Relaxed structures from a DFT study of interstitial F in amorphous In-Ga oxide (In:Ga = 1:5)

They can include metastable forms and reference structures, such as a clean host or a free molecule. Learned potentials proposed many of the starting structures, and made any amorphous part.

A periodic cell (FGa60In12O108, charge -1), relaxed in r2SCAN:
181
Lattice="12.9709 0 0 0 12.9709 0 0 0 12.9709" pbc="T T T"
O 8.408 0.285 0.031
O 5.852 1.804 0.029
O 5.884 10.999 0.027
O 7.526 8.275 0.149
Ga 6.545 12.859 0.141
Ga 4.005 1.284 0.345
O 9.231 10.693 0.268
Ga 0.245 3.091 0.353
O 6.277 5.283 0.369
O 12.842 6.234 0.352
Ga 11.865 7.785 0.351
O 12.801 9.371 0.374
O 2.47 7.575 0.452
Ga 9.099 1.957 0.579
Ga 4.697 6.268 0.569
O 0.119 11.856 0.617
O 2.931 12.858 0.624
O 10.211 5.445 0.669
Ga 1.206 0.349 0.782
O 1.68 4.231 0.801
O 8.002 3.336 1.078
In 5.928 3.418 1.493
O 11.935 3.648 1.55
Ga 4.946 11.034 1.617
O 5.504 12.818 1.786
O 0.483 1.651 1.86
O 3.859 2.319 1.911
Ga 11.854 5.492 1.899
O 3.296 10.393 2.048
Ga 0.112 10.478 1.98
O 4.364 4.918 2.134
O 5.039 7.421 2.09
O 11.295 7.475 2.114
Ga 9.619 10.708 2.062
O 9.958 1.72 2.197
Ga 2.803 3.815 2.234
In 8.888 4.853 2.173
In 7.01 8.329 2.263
In 2.91 8.336 2.424
Ga 11.794 2.096 2.623
O 6.247 10.242 2.745
O 11.343 10.697 2.71
O 8.292 6.749 2.754
O 0.929 9.01 2.869
O 8.936 9.221 2.864
O 8.727 12.052 3.018
O 0.304 5.968 3.106
O 1.044 11.647 3.176
O 6.253 2.404 3.274
In 4.865 0.91 3.505
O 10.59 5.251 3.469
Ga 9.842 7.636 3.514
O 11.511 0.422 3.553
Ga 4.77 6.28 3.636
Ga 12.796 7.705 3.589
Ga 9.667 0.547 3.731
O 2.98 6.699 3.702
Ga 2.672 10.916 3.855
Ga 7.236 11.282 3.891
O 2.132 3.921 3.986
O 7.747 4.533 3.984
F 3.793 9.328 4.217
Ga 0.15 12.881 4.203
O 12.111 2.883 4.312
O 3.585 12.437 4.362
Ga 1.573 5.735 4.549
O 6.25 7.447 4.536
O 11.328 8.347 4.492
O 1.336 1.207 4.601
Ga 7.271 2.934 4.671
O 6.347 12.696 4.707
O 8.755 1.77 4.8
In 11.166 10.354 4.784
Ga 11.314 4.413 4.908
Ga 7.569 6.145 4.877
O 3.933 2.056 5.077
Ga 0.844 2.921 5.121
O 5.04 5.133 5.064
O 0.771 7.3 5.239
O 9.139 7.097 5.252
O 7.728 10.296 5.361
Ga 3.827 3.805 5.538
O 2.04 10.404 5.605
O 12.366 11.857 5.6
Ga 2.87 0.63 5.699
O 0.022 4.803 5.698
O 9.635 12.487 5.704
O 2.586 5.196 6.182
O 6.749 2.268 6.347
In 6.566 8.832 6.291
Ga 8.164 0.908 6.367
Ga 5.728 12.168 6.384
O 10.349 4.268 6.531
O 10.216 9.89 6.548
O 7.758 5.502 6.645
Ga 1.356 8.34 6.587
O 5.165 10.414 6.584
O 3.188 8.203 6.804
O 12.866 9.472 6.837
Ga 3.431 10.031 6.839
O 1.666 12.831 6.839
O 1.57 2.664 6.859
Ga 9.548 6.093 6.868
Ga 8.703 10.996 6.899
Ga 0.816 11.181 6.938
Ga 11.098 12.697 6.916
O 4.287 0.106 7.038
In 4.182 6.359 6.971
O 11.291 6.819 7.038
O 11.682 1.507 7.051
Ga 12.836 5.845 7.245
O 7.35 12.455 7.278
O 4.412 3.817 7.388
Ga 11.295 8.63 7.351
Ga 10.48 2.767 7.636
O 5.851 7.384 7.593
O 9.039 1.564 7.879
Ga 5.905 2.879 7.902
O 0.888 7.198 8.047
O 7.764 9.743 7.956
In 0.602 1.132 8.068
O 12.518 12.076 8.127
In 2.313 4.109 8.189
O 2.149 10.381 8.157
O 9.89 11.938 8.279
O 0.122 4.651 8.625
In 7.157 6.11 8.599
O 9.153 6.726 8.654
O 7.155 3.965 8.799
Ga 3.956 0.264 8.856
O 3.32 5.873 8.866
O 5.24 1.622 9.148
O 11.105 8.86 9.185
Ga 8.889 0.281 9.375
O 2.324 0.915 9.358
O 10.336 3.184 9.454
Ga 2.032 6.991 9.51
In 11.526 10.925 9.493
Ga 7.696 10.09 9.718
O 4.006 11.589 9.692
O 12.896 1.839 9.89
Ga 8.503 3.256 9.86
Ga 2.417 10.461 10.021
Ga 10.127 7.511 10.12
O 2.25 3.657 10.22
O 7.78 1.627 10.325
O 2.613 8.515 10.298
Ga 12.683 5.114 10.373
O 8.312 11.702 10.425
O 0.621 10.783 10.532
O 10.312 0.469 10.637
O 10.988 5.87 10.646
O 6.629 6.534 10.608
O 6.085 9.707 10.562
O 8.583 8.72 10.662
Ga 1.703 1.919 10.777
Ga 11.308 2.095 10.782
Ga 5.962 1.749 10.905
O 1.106 6.207 10.943
O 5.583 3.688 11.028
O 8.539 4.498 11.242
Ga 3.746 3.916 11.29
Ga 4.999 11.143 11.279
O 5.693 12.919 11.401
Ga 6.48 8.153 11.547
O 11.051 11.055 11.481
Ga 6.808 4.992 11.618
O 12.297 3.842 11.678
O 3.43 2.138 11.793
O 3.327 10.382 11.819
Ga 9.508 12.112 11.864
Ga 10.356 4.61 12.033
Ga 3.265 8.567 12.039
O 10.567 8.062 12.07
Ga 12.767 10.77 12.146
O 0.764 1.569 12.34
O 10.219 2.65 12.256
O 3.5 5.408 12.322
O 4.887 7.796 12.387
Ga 9.072 9.012 12.469
Ga 1.65 5.95 12.787

A periodic cell (FGa60In12O108, charge -1), relaxed in HSE06:
181
Lattice="12.9709 0 0 0 12.9709 0 0 0 12.9709" pbc="T T T"
O 8.398 0.292 0.03
O 5.839 1.812 0.035
O 5.875 11.024 0.028
O 7.521 8.29 0.139
Ga 6.533 12.877 0.146
Ga 3.994 1.305 0.344
O 9.254 10.696 0.268
Ga 0.249 3.091 0.357
O 6.27 5.253 0.35
O 12.843 6.241 0.36
O 2.474 7.58 0.445
Ga 11.848 7.776 0.355
O 12.755 9.375 0.382
Ga 9.105 1.957 0.583
Ga 4.707 6.252 0.569
O 0.14 11.843 0.617
O 2.931 12.876 0.618
O 10.21 5.426 0.675
Ga 1.204 0.35 0.766
O 1.678 4.234 0.81
O 8.012 3.321 1.131
In 5.935 3.409 1.498
O 11.944 3.64 1.553
Ga 4.958 11.041 1.626
O 0.474 1.636 1.849
O 5.511 12.821 1.801
O 3.856 2.325 1.912
Ga 11.853 5.48 1.901
Ga 0.099 10.476 1.984
O 4.38 4.914 2.131
O 5.052 7.414 2.083
O 11.284 7.457 2.115
O 3.316 10.39 2.064
Ga 9.623 10.705 2.067
O 9.984 1.679 2.178
Ga 2.813 3.826 2.234
In 8.893 4.858 2.185
In 7.016 8.324 2.249
In 2.907 8.339 2.412
Ga 11.804 2.092 2.63
O 8.289 6.747 2.749
O 6.261 10.233 2.735
O 11.339 10.706 2.73
O 0.927 8.999 2.841
O 8.936 9.21 2.837
O 8.732 12.038 3.032
O 0.294 5.963 3.113
O 1.03 11.627 3.199
O 6.225 2.419 3.291
In 4.861 0.913 3.509
O 10.594 5.218 3.462
Ga 9.842 7.644 3.504
O 11.514 0.436 3.589
Ga 4.773 6.288 3.633
Ga 12.8 7.701 3.578
Ga 9.67 0.539 3.722
O 2.98 6.697 3.671
Ga 2.671 10.919 3.858
Ga 7.234 11.273 3.895
O 2.135 3.927 3.983
O 7.752 4.531 3.994
F 3.77 9.319 4.22
Ga 0.152 12.877 4.215
O 12.133 2.891 4.313
O 3.574 12.448 4.35
Ga 1.578 5.742 4.544
O 6.26 7.444 4.546
O 11.336 8.355 4.47
O 1.334 1.204 4.612
Ga 7.275 2.928 4.667
O 6.324 12.673 4.7
O 8.739 1.746 4.784
In 11.206 10.344 4.8
Ga 11.328 4.413 4.909
Ga 7.58 6.147 4.877
O 3.923 2.059 5.085
Ga 0.861 2.924 5.116
O 5.026 5.149 5.065
O 9.165 7.074 5.231
O 0.791 7.317 5.218
O 7.719 10.286 5.364
Ga 3.835 3.811 5.541
O 2.048 10.419 5.616
O 12.367 11.856 5.613
Ga 2.87 0.623 5.699
O 0.023 4.824 5.699
O 9.632 12.487 5.726
O 2.591 5.197 6.177
O 6.763 2.275 6.35
In 6.554 8.836 6.297
Ga 8.172 0.902 6.368
Ga 5.729 12.159 6.385
O 10.366 4.268 6.533
O 10.224 9.886 6.541
O 7.777 5.52 6.647
Ga 1.352 8.336 6.584
O 5.159 10.407 6.588
O 3.181 8.204 6.806
O 12.872 9.474 6.839
Ga 3.428 10.029 6.844
O 1.66 12.844 6.845
O 1.545 2.682 6.868
Ga 9.561 6.098 6.863
Ga 8.708 10.994 6.89
Ga 11.098 12.691 6.927
O 4.282 0.086 7.038
In 4.171 6.365 6.973
O 11.295 6.831 7.045
Ga 0.826 11.187 6.952
O 11.678 1.497 7.072
Ga 12.828 5.843 7.252
O 7.35 12.451 7.262
O 4.41 3.817 7.386
Ga 11.301 8.639 7.362
Ga 10.48 2.764 7.635
O 5.855 7.367 7.575
O 9.044 1.558 7.875
Ga 5.906 2.884 7.898
O 0.882 7.199 8.041
O 7.76 9.753 7.955
In 0.599 1.138 8.07
O 12.52 12.068 8.135
In 2.313 4.115 8.181
O 2.158 10.387 8.165
O 9.898 11.932 8.289
O 0.125 4.669 8.638
In 7.171 6.118 8.589
O 9.159 6.733 8.653
O 7.153 3.975 8.794
O 3.301 5.879 8.849
Ga 3.946 0.265 8.852
O 5.234 1.621 9.135
O 11.109 8.869 9.19
Ga 8.898 0.283 9.374
O 2.319 0.922 9.355
O 10.326 3.181 9.449
Ga 2.016 6.988 9.508
In 11.533 10.925 9.498
Ga 7.698 10.096 9.715
O 3.994 11.602 9.708
O 12.89 1.837 9.89
Ga 8.496 3.257 9.855
Ga 2.417 10.454 10.03
Ga 10.124 7.518 10.122
O 2.265 3.653 10.2
O 7.77 1.63 10.303
O 2.606 8.505 10.297
Ga 12.674 5.118 10.383
O 8.314 11.708 10.42
O 0.622 10.766 10.546
O 10.297 0.485 10.646
O 6.646 6.536 10.596
O 6.094 9.715 10.57
O 10.979 5.872 10.654
O 8.59 8.734 10.658
Ga 1.698 1.927 10.77
Ga 11.301 2.103 10.778
Ga 5.959 1.747 10.887
O 1.104 6.199 10.947
O 5.573 3.682 11.014
O 8.527 4.484 11.246
Ga 3.742 3.917 11.287
Ga 4.998 11.151 11.282
O 5.685 12.933 11.406
Ga 6.48 8.151 11.54
O 11.058 11.085 11.471
Ga 6.797 4.988 11.597
O 12.291 3.841 11.677
O 3.416 2.153 11.798
O 3.34 10.361 11.81
Ga 9.499 12.122 11.862
Ga 10.346 4.607 12.034
Ga 3.276 8.55 12.027
O 10.552 8.059 12.076
Ga 12.756 10.765 12.151
O 0.767 1.579 12.336
O 10.213 2.656 12.255
O 3.495 5.399 12.332
O 4.89 7.769 12.372
Ga 9.068 9.023 12.464
Ga 1.648 5.954 12.793
